Relaxed structures from a DFT study of an adlayer of CHC on Al-terminated θ-CuAl2(001)

They can include metastable forms and reference structures, such as a clean host or a free molecule. Learned potentials proposed many of the starting structures, and made any amorphous part.

A slab (Al64C24Cu24H12), relaxed in rev-vdW-DF2 with the first 48 atoms held:
124
Lattice="12.0884 0 0 0 12.0884 0 0 0 25" pbc="T T F"
Al 3.979 0.957 6
Al 10.023 0.957 6
Al 0.957 2.065 6
Al 7.001 2.065 6
Al 5.088 3.979 6
Al 11.132 3.979 6
Al 2.065 5.088 6
Al 8.11 5.088 6
Al 3.979 7.001 6
Al 10.023 7.001 6
Al 0.957 8.11 6
Al 7.001 8.11 6
Al 5.088 10.023 6
Al 11.132 10.023 6
Al 2.065 11.132 6
Al 8.11 11.132 6
Cu 0 0 7.218
Cu 6.044 0 7.218
Cu 3.022 3.022 7.218
Cu 9.066 3.022 7.218
Cu 0 6.044 7.218
Cu 6.044 6.044 7.218
Cu 3.022 9.066 7.218
Cu 9.066 9.066 7.218
Al 2.065 0.957 8.435
Al 8.11 0.957 8.435
Al 5.088 2.065 8.435
Al 11.132 2.065 8.435
Al 0.957 3.979 8.435
Al 7.001 3.979 8.435
Al 3.979 5.088 8.435
Al 10.023 5.088 8.435
Al 2.065 7.001 8.435
Al 8.11 7.001 8.435
Al 5.088 8.11 8.435
Al 11.132 8.11 8.435
Al 0.957 10.023 8.435
Al 7.001 10.023 8.435
Al 3.979 11.132 8.435
Al 10.023 11.132 8.435
Cu 0 0 9.653
Cu 6.044 0 9.653
Cu 3.022 3.022 9.653
Cu 9.066 3.022 9.653
Cu 0 6.044 9.653
Cu 6.044 6.044 9.653
Cu 3.022 9.066 9.653
Cu 9.066 9.066 9.653
Al 2.209 11.262 10.601
Al 5.054 3.88 10.701
Al 8.216 5.086 10.691
Al 5.05 10.042 10.663
Al 10.104 0.961 10.765
Al 0.984 2.127 10.755
Al 11.137 4.003 10.817
Al 2.108 5.096 10.778
Al 6.919 8.182 10.827
Al 0.927 8.303 10.844
Al 11.035 10.146 10.78
Al 8.179 11.137 10.809
Al 4.134 1.015 10.936
Al 10.163 7.099 10.87
Al 7.178 2.249 11.059
Al 4.231 6.708 11.43
Cu 0.286 0.008 11.928
Cu 2.993 2.909 12.138
Cu 9.317 2.978 12.124
Cu 0.034 5.944 12.071
Cu 3.088 9.531 12.135
Cu 6.442 0.207 12.171
Cu 9.212 9.17 12.25
Cu 6.298 5.075 12.382
Al 8.364 6.623 12.838
C 7.223 8.251 12.825
C 1.303 8.881 12.834
C 4.15 1.263 12.98
Al 1.947 7.022 12.978
C 7.8 1.91 13.063
Al 11.349 2.006 13.145
Al 4.491 11.231 13.052
Al 9.063 0.447 13.487
Al 5.424 2.701 13.485
Al 1.663 4.379 13.505
Al 10.634 4.629 13.53
C 3.861 6.755 13.476
Al 11.024 7.709 13.526
Al 7.12 10.357 13.451
Al 11.057 10.556 13.456
C 0.305 0.306 13.882
Al 1.818 10.96 13.888
Al 4.504 8.527 14.027
C 6.466 8.557 14.039
C 0.341 9.188 13.953
C 3.395 0.451 14.076
Al 1.81 1.66 14.23
C 7.258 2.583 14.283
C 10.93 0.287 14.38
C 11.973 3.5 14.395
Al 4.712 5.18 14.373
C 2.816 5.872 14.353
Al 7.549 4.549 14.512
C 9.199 5.668 14.46
C 9.67 6.936 14.816
H 3.933 0.416 15.046
H 6.922 8.222 14.989
H 0.641 8.903 14.978
C 8.193 11.469 14.961
H 7.267 1.98 15.214
C 0.965 3.176 15.215
C 4.438 3.32 15.258
H 2.629 6.271 15.369
C 3.417 9.467 15.391
H 10.79 0.365 15.474
H 9.171 7.514 15.625
C 5.991 5.624 15.822
C 7.581 10.789 15.794
C 2.494 10.174 15.868
H 1.196 3.721 16.149
C 4.05 2.741 16.273
C 7.009 5.599 16.526
H 7.061 10.253 16.567
H 1.908 10.519 16.709
H 3.713 2.254 17.168
H 7.813 5.689 17.234

A slab (Al64C24Cu24H12), relaxed in rev-vdW-DF2 with the first 48 atoms held:
124
Lattice="12.0884 0 0 0 12.0884 0 0 0 25" pbc="T T F"
Al 3.979 0.957 6
Al 10.023 0.957 6
Al 0.957 2.065 6
Al 7.001 2.065 6
Al 5.088 3.979 6
Al 11.132 3.979 6
Al 2.065 5.088 6
Al 8.11 5.088 6
Al 3.979 7.001 6
Al 10.023 7.001 6
Al 0.957 8.11 6
Al 7.001 8.11 6
Al 5.088 10.023 6
Al 11.132 10.023 6
Al 2.065 11.132 6
Al 8.11 11.132 6
Cu 0 0 7.218
Cu 6.044 0 7.218
Cu 3.022 3.022 7.218
Cu 9.066 3.022 7.218
Cu 0 6.044 7.218
Cu 6.044 6.044 7.218
Cu 3.022 9.066 7.218
Cu 9.066 9.066 7.218
Al 2.065 0.957 8.435
Al 8.11 0.957 8.435
Al 5.088 2.065 8.435
Al 11.132 2.065 8.435
Al 0.957 3.979 8.435
Al 7.001 3.979 8.435
Al 3.979 5.088 8.435
Al 10.023 5.088 8.435
Al 2.065 7.001 8.435
Al 8.11 7.001 8.435
Al 5.088 8.11 8.435
Al 11.132 8.11 8.435
Al 0.957 10.023 8.435
Al 7.001 10.023 8.435
Al 3.979 11.132 8.435
Al 10.023 11.132 8.435
Cu 0 0 9.653
Cu 6.044 0 9.653
Cu 3.022 3.022 9.653
Cu 9.066 3.022 9.653
Cu 0 6.044 9.653
Cu 6.044 6.044 9.653
Cu 3.022 9.066 9.653
Cu 9.066 9.066 9.653
Al 2.169 11.237 10.631
Al 10.042 0.91 10.711
Al 8.194 5.029 10.741
Al 2.067 5.067 10.748
Al 5.066 10.064 10.68
Al 11.155 3.911 10.814
Al 5.094 3.966 10.825
Al 10.159 7.062 10.805
Al 6.91 8.159 10.802
Al 0.902 8.272 10.806
Al 11.027 10.128 10.763
Al 1.13 2.11 10.928
Al 7.054 2.146 10.948
Al 8.121 11.065 10.882
Al 4.104 0.973 11.011
Al 4.025 6.922 11.21
Cu 0.142 0.006 11.906
Cu 9.244 2.892 12.099
Cu 6.287 5.821 12.123
Cu 12.045 5.869 12.079
Cu 3.14 9.366 12.109
Cu 6.309 0.097 12.194
Cu 9.229 9.092 12.211
Cu 3.262 2.91 12.359
Al 8.546 6.706 12.821
C 7.094 8.046 12.792
C 1.266 8.896 12.761
C 7.577 1.852 12.918
Al 1.792 7.011 12.989
C 4.129 0.968 13.084
Al 11.251 1.988 13.142
Al 4.481 10.998 13.181
Al 8.935 0.466 13.34
C 3.776 6.706 13.311
Al 1.601 4.319 13.45
Al 10.543 4.559 13.547
Al 7.205 10.271 13.457
Al 10.909 10.482 13.473
Al 1.599 10.929 13.507
Al 4.495 4.826 13.584
Al 11.044 7.64 13.619
C 0.107 0.281 13.867
C 0.324 9.194 13.949
C 3.138 0.16 14.041
C 6.469 8.485 14.029
C 7.058 2.627 14.067
Al 4.513 8.346 14.125
Al 7.347 4.601 14.152
C 2.816 5.851 14.216
C 10.733 0.232 14.342
Al 1.667 1.523 14.26
Al 5.124 2.178 14.26
C 11.943 3.466 14.385
C 9.07 5.599 14.443
C 9.598 6.848 14.828
C 7.898 11.429 14.947
H 6.984 8.215 14.974
H 0.741 9.012 14.959
H 3.523 0.064 15.079
H 7.418 2.249 15.062
C 0.94 3.125 15.197
C 5.528 5.072 15.291
H 2.852 6.082 15.293
H 10.572 0.304 15.431
H 9.091 7.445 15.615
C 3.585 8.98 15.722
C 7.811 11.977 16.048
C 4.459 2.095 16.094
H 1.214 3.671 16.116
C 6.349 5.255 16.198
C 2.948 9.472 16.645
H 7.718 0.355 17.012
H 6.977 5.423 17.054
C 4.055 2.048 17.247
H 2.415 9.893 17.475
H 3.702 2.019 18.259

A slab (Al64C28Cu24H14), relaxed in rev-vdW-DF2 with the first 48 atoms held:
130
Lattice="12.0884 0 0 0 12.0884 0 0 0 25" pbc="T T F"
Al 3.979 0.957 6
Al 10.023 0.957 6
Al 0.957 2.065 6
Al 7.001 2.065 6
Al 5.088 3.979 6
Al 11.132 3.979 6
Al 2.065 5.088 6
Al 8.11 5.088 6
Al 3.979 7.001 6
Al 10.023 7.001 6
Al 0.957 8.11 6
Al 7.001 8.11 6
Al 5.088 10.023 6
Al 11.132 10.023 6
Al 2.065 11.132 6
Al 8.11 11.132 6
Cu 0 0 7.218
Cu 6.044 0 7.218
Cu 3.022 3.022 7.218
Cu 9.066 3.022 7.218
Cu 0 6.044 7.218
Cu 6.044 6.044 7.218
Cu 3.022 9.066 7.218
Cu 9.066 9.066 7.218
Al 2.065 0.957 8.435
Al 8.11 0.957 8.435
Al 5.088 2.065 8.435
Al 11.132 2.065 8.435
Al 0.957 3.979 8.435
Al 7.001 3.979 8.435
Al 3.979 5.088 8.435
Al 10.023 5.088 8.435
Al 2.065 7.001 8.435
Al 8.11 7.001 8.435
Al 5.088 8.11 8.435
Al 11.132 8.11 8.435
Al 0.957 10.023 8.435
Al 7.001 10.023 8.435
Al 3.979 11.132 8.435
Al 10.023 11.132 8.435
Cu 0 0 9.653
Cu 6.044 0 9.653
Cu 3.022 3.022 9.653
Cu 9.066 3.022 9.653
Cu 0 6.044 9.653
Cu 6.044 6.044 9.653
Cu 3.022 9.066 9.653
Cu 9.066 9.066 9.653
Al 9.975 6.944 10.513
Al 2.252 5.227 10.649
Al 10.054 0.934 10.728
Al 5.105 10.012 10.746
Al 11.091 10.102 10.692
Al 8.098 11.108 10.706
Al 2.249 11.212 10.695
Al 1 2.12 10.808
Al 5.114 3.906 10.803
Al 0.889 8.19 10.775
Al 7.024 2.012 10.86
Al 11.082 3.957 10.893
Al 8.031 4.974 10.872
Al 4.109 1.063 11
Al 7.043 8.128 10.965
Al 4.251 7.226 11.134
Cu 0.277 12.037 11.924
Cu 9.033 2.878 12.134
Cu 6.178 0.036 12.159
Cu 2.991 2.946 12.152
Cu 6.097 5.812 12.175
Cu 11.528 6.109 12.242
Cu 3.002 9.326 12.211
Cu 9.221 9.429 12.165
C 1.178 8.513 12.733
C 7.694 1.374 12.829
Al 2.039 6.697 12.897
Al 9.069 6.793 12.914
C 7.687 8.213 12.884
C 4.185 1.323 13.086
Al 11.055 1.673 13.136
Al 1.029 3.965 13.102
Al 4.336 11.075 13.231
C 4.69 6.741 13.255
Al 9.01 11.98 13.276
Al 4.226 4.527 13.391
Al 7.008 10.245 13.423
Al 11.141 10.284 13.408
Al 10.322 4.337 13.621
C 7.705 2.487 13.794
C 0.156 0.018 13.886
Al 7.315 4.499 13.852
C 0.54 5.737 13.947
C 0.387 8.924 13.922
C 3.269 0.48 14.019
C 3.558 6.258 14.019
Al 1.748 10.85 13.971
Al 1.577 1.445 14.182
Al 5.756 1.883 14.199
C 7.105 8.43 14.178
C 11.65 3.105 14.35
C 10.793 12.069 14.347
C 3.865 9.456 14.413
C 8.922 5.497 14.506
Al 11.268 7.365 14.555
H 8.27 2.283 14.734
Al 5.253 8.049 14.663
H 0.967 8.926 14.873
C 8.018 11.164 14.929
H 3.685 0.39 15.046
C 5.392 4.045 14.974
H 7.791 8.429 15.041
C 0.706 2.918 15.123
H 3.461 6.46 15.103
C 9.445 6.62 15.146
C 0.534 6.172 15.228
C 2.899 9.89 15.259
H 10.606 0.066 15.428
C 5.643 1.112 15.981
H 0.97 3.584 15.963
C 5.963 4.348 16.032
H 1.217 5.845 16.022
H 8.892 7.097 15.973
C 8.175 11.39 16.125
H 2.877 9.58 16.318
C 5.228 7.504 16.548
H 6.42 4.589 16.974
C 5.377 0.717 17.106
H 8.279 11.613 17.169
C 5.204 7.29 17.752
H 5.158 0.343 18.087
H 5.175 7.101 18.807

A slab (Al64C28Cu24H14), relaxed in rev-vdW-DF2 with the first 48 atoms held:
130
Lattice="12.0884 0 0 0 12.0884 0 0 0 25" pbc="T T F"
Al 3.979 0.957 6
Al 10.023 0.957 6
Al 0.957 2.065 6
Al 7.001 2.065 6
Al 5.088 3.979 6
Al 11.132 3.979 6
Al 2.065 5.088 6
Al 8.11 5.088 6
Al 3.979 7.001 6
Al 10.023 7.001 6
Al 0.957 8.11 6
Al 7.001 8.11 6
Al 5.088 10.023 6
Al 11.132 10.023 6
Al 2.065 11.132 6
Al 8.11 11.132 6
Cu 0 0 7.218
Cu 6.044 0 7.218
Cu 3.022 3.022 7.218
Cu 9.066 3.022 7.218
Cu 0 6.044 7.218
Cu 6.044 6.044 7.218
Cu 3.022 9.066 7.218
Cu 9.066 9.066 7.218
Al 2.065 0.957 8.435
Al 8.11 0.957 8.435
Al 5.088 2.065 8.435
Al 11.132 2.065 8.435
Al 0.957 3.979 8.435
Al 7.001 3.979 8.435
Al 3.979 5.088 8.435
Al 10.023 5.088 8.435
Al 2.065 7.001 8.435
Al 8.11 7.001 8.435
Al 5.088 8.11 8.435
Al 11.132 8.11 8.435
Al 0.957 10.023 8.435
Al 7.001 10.023 8.435
Al 3.979 11.132 8.435
Al 10.023 11.132 8.435
Cu 0 0 9.653
Cu 6.044 0 9.653
Cu 3.022 3.022 9.653
Cu 9.066 3.022 9.653
Cu 0 6.044 9.653
Cu 6.044 6.044 9.653
Cu 3.022 9.066 9.653
Cu 9.066 9.066 9.653
Al 10.069 6.962 10.605
Al 5.151 3.863 10.746
Al 2.106 5.126 10.696
Al 11.032 10.156 10.745
Al 8.113 11.124 10.695
Al 2.241 11.247 10.671
Al 10.081 0.961 10.75
Al 1.033 2.119 10.842
Al 11.135 3.938 10.821
Al 0.837 8.238 10.755
Al 5.054 10.038 10.758
Al 7.09 1.997 10.892
Al 8.068 5.03 10.897
Al 6.98 8.139 10.899
Al 4.162 1.028 11.011
Al 4.138 7.065 11.06
Cu 0.273 12.053 11.932
Cu 3.059 2.921 12.104
Cu 12.017 5.947 12.146
Cu 6.229 -0.001 12.181
Cu 9.148 2.929 12.157
Cu 6.044 5.784 12.184
Cu 2.956 9.415 12.227
Cu 9.153 9.467 12.22
C 1.106 8.573 12.722
C 7.774 1.398 12.835
Al 2.196 6.932 12.814
C 7.522 8.191 12.842
Al 9.044 6.911 12.897
C 4.285 1.327 13.088
Al 11.197 1.881 13.147
C 4.224 6.505 13.21
Al 4.401 11.052 13.319
Al 9.069 12.026 13.315
Al 1.621 4.398 13.4
Al 4.413 4.397 13.384
Al 10.544 4.532 13.534
Al 7.02 10.224 13.533
Al 11.148 10.393 13.46
C 7.806 2.509 13.804
Al 7.451 4.51 13.798
C 0.209 0.201 13.889
C 0.32 8.969 13.92
C 3.336 0.517 14.029
Al 1.713 1.679 14.015
Al 1.802 11.091 14.032
C 3.13 5.753 14.091
C 6.816 8.328 14.101
Al 5.873 1.846 14.202
C 11.931 3.392 14.321
C 3.662 9.394 14.334
C 10.848 0.179 14.358
C 9.015 5.54 14.436
Al 11.503 7.205 14.411
Al 4.945 7.878 14.514
H 8.368 2.301 14.745
H 0.918 9.017 14.856
C 5.504 3.994 15.011
C 9.584 6.684 14.996
H 7.439 8.228 15.012
C 8.107 11.075 14.988
H 3.703 0.497 15.078
C 0.985 3.17 15.094
H 3.123 6.009 15.16
C 2.799 9.919 15.245
H 10.678 0.243 15.445
H 9.088 7.222 15.828
C 0.469 6.58 15.927
C 5.775 1.036 15.961
H 1.213 3.765 15.994
C 6.053 4.379 16.05
C 8.424 11.278 16.157
H 2.783 9.574 16.291
C 4.906 7.355 16.409
C 1.092 6.292 16.94
H 6.518 4.686 16.969
C 5.529 0.601 17.075
H 8.678 11.486 17.179
C 4.88 7.18 17.62
H 1.667 6.058 17.814
H 5.33 0.193 18.047
H 4.856 7.027 18.681

A slab (Al64C28Cu24H14), relaxed in rev-vdW-DF2 with the first 48 atoms held:
130
Lattice="12.0884 0 0 0 12.0884 0 0 0 25" pbc="T T F"
Al 3.979 0.957 6
Al 10.023 0.957 6
Al 0.957 2.065 6
Al 7.001 2.065 6
Al 5.088 3.979 6
Al 11.132 3.979 6
Al 2.065 5.088 6
Al 8.11 5.088 6
Al 3.979 7.001 6
Al 10.023 7.001 6
Al 0.957 8.11 6
Al 7.001 8.11 6
Al 5.088 10.023 6
Al 11.132 10.023 6
Al 2.065 11.132 6
Al 8.11 11.132 6
Cu 0 0 7.218
Cu 6.044 0 7.218
Cu 3.022 3.022 7.218
Cu 9.066 3.022 7.218
Cu 0 6.044 7.218
Cu 6.044 6.044 7.218
Cu 3.022 9.066 7.218
Cu 9.066 9.066 7.218
Al 2.065 0.957 8.435
Al 8.11 0.957 8.435
Al 5.088 2.065 8.435
Al 11.132 2.065 8.435
Al 0.957 3.979 8.435
Al 7.001 3.979 8.435
Al 3.979 5.088 8.435
Al 10.023 5.088 8.435
Al 2.065 7.001 8.435
Al 8.11 7.001 8.435
Al 5.088 8.11 8.435
Al 11.132 8.11 8.435
Al 0.957 10.023 8.435
Al 7.001 10.023 8.435
Al 3.979 11.132 8.435
Al 10.023 11.132 8.435
Cu 0 0 9.653
Cu 6.044 0 9.653
Cu 3.022 3.022 9.653
Cu 9.066 3.022 9.653
Cu 0 6.044 9.653
Cu 6.044 6.044 9.653
Cu 3.022 9.066 9.653
Cu 9.066 9.066 9.653
Al 10.069 0.911 10.723
Al 5.151 3.903 10.738
Al 11.166 3.868 10.736
Al 8.143 5.048 10.733
Al 2.169 5.152 10.75
Al 5.036 10.064 10.719
Al 11.07 10.114 10.732
Al 2.224 11.217 10.698
Al 10.151 6.997 10.787
Al 0.879 8.205 10.793
Al 6.946 8.195 10.828
Al 8.138 11.062 10.807
Al 7.039 2.019 10.872
Al 1.067 2.082 10.865
Al 4.102 1.067 10.972
Al 4.248 7.087 11.136
Cu 0.26 12.01 11.939
Cu 9.093 2.914 12.079
Cu 6.164 12.06 12.125
Cu 3.071 3.04 12.177
Cu 0.013 5.726 12.15
Cu 6.21 5.765 12.178
Cu 9.307 9.122 12.198
Cu 3.015 9.277 12.153
C 7.718 1.545 12.833
Al 8.499 6.732 12.782
C 1.017 8.326 12.822
C 7.409 8.361 12.766
Al 2.34 6.9 12.866
C 4.298 1.29 13.017
Al 11.184 1.943 13.132
Al 9.08 0.133 13.218
C 4.475 6.552 13.24
Al 10.252 4.585 13.302
Al 4.371 10.956 13.274
Al 4.629 4.442 13.409
Al 11.067 10.405 13.427
Al 11.048 7.642 13.484
Al 7.092 10.331 13.46
C 7.818 2.648 13.829
C 0.203 4.609 13.779
C 0.231 0.397 13.9
C 3.368 0.449 13.928
Al 1.803 1.672 13.928
C 0.392 9.092 13.925
Al 1.698 11.065 13.906
Al 5.946 1.688 14.053
Al 2.096 4.39 14.064
Al 7.408 4.592 14.077
C 6.867 8.484 14.114
C 3.402 5.897 14.177
C 3.599 9.299 14.228
C 10.863 0.173 14.316
C 11.589 3.535 14.347
C 9.029 5.678 14.421
Al 5.042 7.964 14.557
H 8.411 2.376 14.736
C 9.737 6.826 14.809
H 7.59 8.363 14.944
H 0.703 8.818 14.95
C 8.198 11.198 14.887
H 3.735 0.417 14.976
C 2.786 9.941 15.11
C 5.575 4.258 15.165
H 3.481 6.168 15.246
H 10.638 0.235 15.395
H 11.803 3.21 15.377
C 2.214 3.133 15.603
H 9.454 7.362 15.737
C 5.81 1.095 15.895
C 8.432 11.355 16.083
C 6.237 4.535 16.172
H 2.839 9.727 16.192
C 2.338 2.218 16.419
C 4.962 7.576 16.483
C 5.609 0.754 17.051
H 2.486 1.435 17.138
H 6.733 4.76 17.098
H 8.606 11.517 17.129
C 4.873 7.468 17.699
H 5.459 0.434 18.063
H 4.796 7.362 18.763

A slab (Al64C28Cu24H14), relaxed in rev-vdW-DF2 with the first 48 atoms held:
130
Lattice="12.0884 0 0 0 12.0884 0 0 0 25" pbc="T T F"
Al 3.979 0.957 6
Al 10.023 0.957 6
Al 0.957 2.065 6
Al 7.001 2.065 6
Al 5.088 3.979 6
Al 11.132 3.979 6
Al 2.065 5.088 6
Al 8.11 5.088 6
Al 3.979 7.001 6
Al 10.023 7.001 6
Al 0.957 8.11 6
Al 7.001 8.11 6
Al 5.088 10.023 6
Al 11.132 10.023 6
Al 2.065 11.132 6
Al 8.11 11.132 6
Cu 0 0 7.218
Cu 6.044 0 7.218
Cu 3.022 3.022 7.218
Cu 9.066 3.022 7.218
Cu 0 6.044 7.218
Cu 6.044 6.044 7.218
Cu 3.022 9.066 7.218
Cu 9.066 9.066 7.218
Al 2.065 0.957 8.435
Al 8.11 0.957 8.435
Al 5.088 2.065 8.435
Al 11.132 2.065 8.435
Al 0.957 3.979 8.435
Al 7.001 3.979 8.435
Al 3.979 5.088 8.435
Al 10.023 5.088 8.435
Al 2.065 7.001 8.435
Al 8.11 7.001 8.435
Al 5.088 8.11 8.435
Al 11.132 8.11 8.435
Al 0.957 10.023 8.435
Al 7.001 10.023 8.435
Al 3.979 11.132 8.435
Al 10.023 11.132 8.435
Cu 0 0 9.653
Cu 6.044 0 9.653
Cu 3.022 3.022 9.653
Cu 9.066 3.022 9.653
Cu 0 6.044 9.653
Cu 6.044 6.044 9.653
Cu 3.022 9.066 9.653
Cu 9.066 9.066 9.653
Al 10.072 0.916 10.74
Al 5.155 3.905 10.735
Al 11.165 3.868 10.737
Al 8.148 5.056 10.719
Al 5.03 10.05 10.711
Al 11.054 10.127 10.738
Al 2.214 11.221 10.694
Al 2.171 5.142 10.75
Al 10.163 6.996 10.781
Al 0.867 8.222 10.778
Al 6.947 8.205 10.835
Al 8.16 11.076 10.799
Al 7.038 2.018 10.879
Al 1.075 2.09 10.877
Al 4.105 1.052 10.966
Al 4.247 7.096 11.123
Cu 0.248 12.021 11.94
Cu 9.109 2.944 12.067
Cu 2.994 9.286 12.149
Cu 6.172 11.978 12.112
Cu 3.106 3.026 12.187
Cu 0.039 5.689 12.172
Cu 6.218 5.777 12.164
Cu 9.301 9.12 12.204
C 7.715 1.618 12.822
Al 8.524 6.726 12.762
Al 2.314 6.914 12.841
C 7.408 8.335 12.781
C 1.008 8.358 12.811
C 4.267 1.283 13.008
Al 11.157 1.929 13.148
C 4.452 6.562 13.212
Al 9.014 0.172 13.29
Al 10.261 4.586 13.324
Al 4.342 10.968 13.265
Al 4.658 4.469 13.43
Al 11.041 10.433 13.424
Al 11.071 7.655 13.458
Al 7.058 10.266 13.507
C 7.854 2.72 13.814
C 0.215 4.556 13.818
C 0.203 0.386 13.903
C 3.349 0.459 13.938
C 0.384 9.13 13.915
Al 1.67 11.062 13.925
Al 1.768 1.659 13.988
Al 5.956 1.676 13.973
Al 2.117 4.392 13.975
Al 7.421 4.644 14.094
C 6.855 8.399 14.125
C 3.38 5.919 14.158
C 3.587 9.307 14.219
C 10.827 0.179 14.331
C 11.563 3.512 14.382
C 9.056 5.712 14.422
Al 5.009 7.959 14.539
H 8.433 2.427 14.723
C 9.778 6.854 14.804
H 0.68 8.835 14.939
C 8.24 11.333 14.882
H 3.719 0.443 14.988
H 7.555 8.164 14.952
C 2.78 9.944 15.111
C 5.599 4.375 15.195
H 3.438 6.233 15.215
H 10.617 0.252 15.413
H 11.773 3.168 15.407
C 2.152 2.83 15.563
H 9.509 7.393 15.733
C 5.856 1.209 15.848
C 7.752 10.608 15.757
C 6.303 4.639 16.177
H 2.842 9.734 16.192
C 2.559 3.715 16.319
C 4.938 7.622 16.484
H 7.302 10.069 16.572
C 5.664 0.976 17.031
H 2.94 4.438 17.019
H 6.831 4.851 17.089
C 4.872 7.575 17.705
H 5.506 0.761 18.069
H 4.816 7.526 18.775

A slab (Al64C32Cu24H16), relaxed in rev-vdW-DF2 with the first 48 atoms held:
136
Lattice="12.0884 0 0 0 12.0884 0 0 0 25" pbc="T T F"
Al 3.979 0.957 6
Al 10.023 0.957 6
Al 0.957 2.065 6
Al 7.001 2.065 6
Al 5.088 3.979 6
Al 11.132 3.979 6
Al 2.065 5.088 6
Al 8.11 5.088 6
Al 3.979 7.001 6
Al 10.023 7.001 6
Al 0.957 8.11 6
Al 7.001 8.11 6
Al 5.088 10.023 6
Al 11.132 10.023 6
Al 2.065 11.132 6
Al 8.11 11.132 6
Cu 0 0 7.218
Cu 6.044 0 7.218
Cu 3.022 3.022 7.218
Cu 9.066 3.022 7.218
Cu 0 6.044 7.218
Cu 6.044 6.044 7.218
Cu 3.022 9.066 7.218
Cu 9.066 9.066 7.218
Al 2.065 0.957 8.435
Al 8.11 0.957 8.435
Al 5.088 2.065 8.435
Al 11.132 2.065 8.435
Al 0.957 3.979 8.435
Al 7.001 3.979 8.435
Al 3.979 5.088 8.435
Al 10.023 5.088 8.435
Al 2.065 7.001 8.435
Al 8.11 7.001 8.435
Al 5.088 8.11 8.435
Al 11.132 8.11 8.435
Al 0.957 10.023 8.435
Al 7.001 10.023 8.435
Al 3.979 11.132 8.435
Al 10.023 11.132 8.435
Cu 0 0 9.653
Cu 6.044 0 9.653
Cu 3.022 3.022 9.653
Cu 9.066 3.022 9.653
Cu 0 6.044 9.653
Cu 6.044 6.044 9.653
Cu 3.022 9.066 9.653
Cu 9.066 9.066 9.653
Al 3.81 0.791 10.704
Al 0.798 2.209 10.681
Al 2.153 5.138 10.68
Al 9.854 6.835 10.703
Al 6.841 8.254 10.681
Al 8.196 11.182 10.679
Al 10.093 0.993 10.777
Al 4.049 7.037 10.777
Al 6.632 2.196 10.941
Al 0.588 8.239 10.938
Al 7.798 4.746 11.014
Al 1.753 10.79 11.013
Al 10.782 4.095 11.208
Al 4.737 10.138 11.21
Al 4.822 4.372 11.407
Al 10.866 10.415 11.405
Cu 8.796 2.602 12.038
Cu 2.922 2.788 11.984
Cu 2.751 8.645 12.038
Cu 8.966 8.832 11.984
Cu 0.241 5.923 12.069
Cu 6.285 11.968 12.069
Cu 0.178 0.299 12.209
Cu 6.223 6.343 12.209
C 10.254 5.751 12.381
C 4.211 11.794 12.383
Al 0.829 3.685 12.921
Al 6.874 9.73 12.923
C 7.038 1.661 12.999
C 0.995 7.706 12.996
Al 4.725 1.647 13.162
Al 10.77 7.69 13.16
C 4.826 5.218 13.355
C 10.87 11.26 13.352
C 0.867 1.485 13.621
C 6.913 7.53 13.62
Al 10.259 1.857 13.781
Al 8.915 4.214 13.775
Al 4.215 7.903 13.782
Al 2.874 10.262 13.769
C 9.943 5.936 13.882
C 3.9 11.984 13.885
Al 7.838 0.106 14.012
Al 3.392 3.936 13.966
Al 1.793 6.151 14.011
Al 9.437 9.979 13.967
C 6.337 2.397 14.108
C 0.293 8.442 14.104
Al 6.373 4.378 14.193
C 3.805 5.97 14.219
Al 0.332 10.422 14.188
C 9.85 12.013 14.217
C 0.001 2.387 14.281
C 6.046 8.431 14.28
H 10.752 5.572 14.551
H 4.708 11.618 14.554
Al 2.325 0.771 14.712
Al 8.37 6.816 14.71
H 6.454 1.968 15.121
H 0.408 8.014 15.117
H 0.231 2.749 15.303
H 4.032 5.914 15.308
H 6.275 8.791 15.303
H 10.081 11.957 15.305
C 9.294 3.123 15.414
C 3.249 9.171 15.409
C 3.235 2.881 15.645
C 9.281 8.922 15.645
C 1.024 5.855 15.785
C 7.074 11.891 15.787
C 7.227 5.641 15.877
C 1.179 11.681 15.875
C 9.314 2.436 16.434
C 6.291 5.029 16.426
C 3.263 8.482 16.428
C 0.242 11.066 16.419
C 3.014 2.032 16.523
C 9.063 8.079 16.528
C 0.528 5.548 16.861
C 6.586 11.576 16.865
H 5.549 4.587 17.069
H 11.587 10.623 17.059
H 9.306 1.811 17.306
H 3.252 7.856 17.3
H 2.881 1.493 17.444
H 8.929 7.536 17.447
H 0.084 5.263 17.795
H 6.15 11.286 17.8
